Relaxed surfaces of KNa2CdBiO (Cmcm)

Miller indices refer to the conventional cell with roughly a = 4.7 Å, b = 26.8 Å, c = 4.7 Å. A slab's termination, or an adsorbate's site, needn't be the most stable one. Unless it was free, the lattice is the bulk crystal's, which may come from another functional.

A (010) slab (2 Bi, 2 Cd, 2 K, 4 Na and 2 O atoms), relaxed in r2SCAN+rVV10 with the first 2 atoms held:
12
Lattice="4.6847 0 0 0 4.7304 0 0 0 26.7065" pbc="T T F"
Bi 0 3.548 12.463
K 2.342 1.183 13.386
K 0 3.548 7.629
Bi 2.342 1.183 8.7
Cd 0 1.183 10.583
Cd 2.342 3.548 10.583
Na 0 1.183 15.676
O 2.342 1.183 15.937
Na 2.342 3.548 16.365
Na 2.342 1.183 18.227
O 2.342 3.548 18.636
Na 0 3.548 19.086

A (110) slab (6 Bi, 6 Cd, 6 K, 12 Na and 6 O atoms), relaxed in r2SCAN+rVV10:
36
Lattice="4.7304 0 0 0 13.5928 0 0 0 28.8358" pbc="T T F"
Na 1.183 2.545 8.081
Bi 3.548 5.203 8.079
Cd 1.183 6.738 8.666
K 3.548 10.085 8.843
Na 1.183 12.756 9.826
Na 3.548 0.934 9.948
O 1.183 1.446 10.021
O 3.548 12.282 10.014
K 1.183 3.905 10.617
Cd 3.548 6.596 10.829
Bi 1.183 8.528 11.031
Na 3.548 11.48 12.03
Na 1.183 1.208 12.325
Bi 3.548 4.415 13.009
Cd 1.183 6.268 13.159
K 3.548 8.912 13.712
O 3.548 11.42 14.328
Na 1.183 11.859 14.347
Na 3.548 0.119 14.489
O 1.183 0.558 14.508
K 1.183 3.066 15.123
Cd 3.548 5.711 15.677
Bi 1.183 7.563 15.827
Na 3.548 10.771 16.511
Na 1.183 0.498 16.806
Bi 3.548 3.45 17.804
Cd 1.183 5.382 18.007
K 3.548 8.074 18.219
O 3.548 10.532 18.814
O 1.183 13.289 18.821
Na 1.183 11.044 18.888
Na 3.548 12.815 19.01
K 1.183 1.893 19.993
Cd 3.548 5.24 20.17
Bi 1.183 6.775 20.757
Na 3.548 9.433 20.755

A (130) slab (6 Bi, 6 Cd, 6 K, 12 Na and 6 O atoms), relaxed in r2SCAN+rVV10 with the first 12 atoms held:
36
Lattice="4.7304 0 0 0 15.1214 0 0 0 27.4731" pbc="T T F"
K 3.548 9.499 11.928
Na 1.183 0.371 12.429
Cd 3.548 5.923 12.697
O 3.548 11.759 13.115
Na 1.183 12.105 13.296
Bi 1.183 7.592 13.573
Bi 3.548 3.175 13.9
Na 3.548 13.784 14.177
O 1.183 14.129 14.358
Cd 1.183 4.844 14.776
Na 3.548 10.396 15.045
K 1.183 1.269 15.545
K 3.548 12.032 7.689
Na 1.183 2.925 8.729
Cd 3.548 8.195 8.669
Bi 1.183 9.804 9.152
O 3.548 13.875 9.339
Na 1.183 14.382 9.336
Bi 3.548 5.399 9.561
Na 3.548 0.873 10.083
O 1.183 1.339 10.302
Cd 1.183 7.035 10.523
Na 3.548 12.47 10.995
K 1.183 3.57 11.523
K 3.548 7.197 15.95
Na 1.183 13.419 16.478
Cd 3.548 3.732 16.95
O 3.548 9.428 17.172
Na 1.183 9.894 17.39
Bi 1.183 5.368 17.912
Na 3.548 11.507 18.137
O 1.183 12.014 18.134
Bi 3.548 0.963 18.321
Na 3.548 7.842 18.744
Cd 1.183 2.572 18.804
K 1.183 13.857 19.784

A (001) slab (6 Bi, 6 Cd, 6 K, 12 Na and 6 O atoms), relaxed in r2SCAN+rVV10:
36
Lattice="4.6847 0 0 -2.3424 13.3894 0 0 0 27.3861" pbc="T T F"
K 0 3.88 7.395
Bi 0 8.235 7.487
Cd 2.342 6.686 7.951
O 0 1.416 8.062
Na 2.342 1.602 8.073
Na 2.342 12.6 8.096
Bi 2.342 4.557 10.042
Cd 0 6.558 10.033
K 2.342 9.47 10.024
Na 0 1.063 10.322
O 2.342 12.05 10.273
Na 0 11.716 10.394
Cd 2.342 6.614 12.392
Bi 0 8.452 12.46
Na 2.342 12.481 12.544
O 0 1.39 12.599
Na 2.342 1.714 12.573
K 0 3.942 12.579
Na 0 0.909 14.843
K 2.342 9.447 14.808
Na 0 11.676 14.813
O 2.342 11.999 14.787
Bi 2.342 4.937 14.927
Cd 0 6.776 14.995
Na 2.342 1.673 16.992
O 0 1.339 17.113
Na 2.342 12.326 17.064
Bi 0 8.832 17.344
K 0 3.92 17.362
Cd 2.342 6.831 17.353
Na 0 0.79 19.29
Na 0 11.787 19.313
O 2.342 11.974 19.324
Cd 0 6.703 19.435
Bi 2.342 5.155 19.899
K 2.342 9.51 19.991
